Relaxed point defects in P32B31Si (R3m)

Each is one defect in a periodic cell, named by the atoms that it adds and removes. Nearby atoms may have rearranged, and its site needn't be the most stable one. Unless it was free, the lattice is the bulk crystal's, which may come from another functional.

One interstitial H atom (B31HP32Si), relaxed in r2SCAN+rVV10 with the lattice free:
65
Lattice="-6.4461 3.7268 5.2624 -6.4461 -3.7268 -5.2624 0 -7.4521 5.2613" pbc="T T T"
Si -6.439 -3.709 -3.098
B -6.439 -7.434 -2.637
P -6.439 -7.431 -0.665
P -8.065 -4.656 -0.653
P -4.813 -4.656 -0.653
P -9.651 -1.85 -0.659
P -6.439 -1.84 -0.662
P -3.228 -1.85 -0.659
B -8.059 -8.343 0.005
B -4.82 -8.343 0.005
B -9.65 -5.598 0.007
B -6.439 -5.57 -0.005
B -3.228 -5.598 0.007
B -11.203 -2.818 0.031
B -8.044 -2.784 -0.006
B -4.834 -2.784 -0.006
B -1.675 -2.818 0.031
P -6.439 -0.001 1.928
P -8.049 -8.361 1.982
P -4.829 -8.361 1.982
P -9.65 -5.572 1.962
P -6.439 -5.573 1.969
P -3.228 -5.572 1.962
P -11.257 -2.783 1.988
P -8.052 -2.782 1.967
P -4.826 -2.782 1.967
P -1.622 -2.783 1.988
P -9.657 0.006 1.981
P -3.221 0.006 1.981
B -9.66 -9.305 2.629
B -3.218 -9.305 2.629
B -11.259 -6.497 2.6
B -8.056 -6.501 2.626
B -4.823 -6.501 2.626
B -9.658 -3.723 2.628
B -6.439 -3.71 2.628
B -3.22 -3.723 2.628
B -8.054 -0.922 2.616
B -4.824 -0.922 2.616
B -6.439 -9.239 2.653
B -11.218 -0.951 2.658
B -1.66 -0.951 2.658
H -6.439 0.057 3.971
P -6.439 1.438 4.442
P -11.157 -6.429 4.547
P -1.721 -6.429 4.547
P -8.037 -6.506 4.598
P -4.842 -6.506 4.598
P -9.657 -3.711 4.6
P -6.439 -3.715 4.604
P -3.222 -3.711 4.6
P -8.084 -0.95 4.612
P -4.794 -0.95 4.612
B -6.439 -7.452 5.249
P -6.439 3.663 5.225
B -9.636 -7.443 5.267
B -3.242 -7.443 5.267
B -8.052 -4.644 5.258
B -4.826 -4.644 5.258
B -6.439 -1.862 5.269
P -8.058 -4.642 7.228
P -4.821 -4.642 7.228
P -6.439 -1.843 7.233
B -6.439 -5.579 7.807
B -8.066 -2.77 7.862
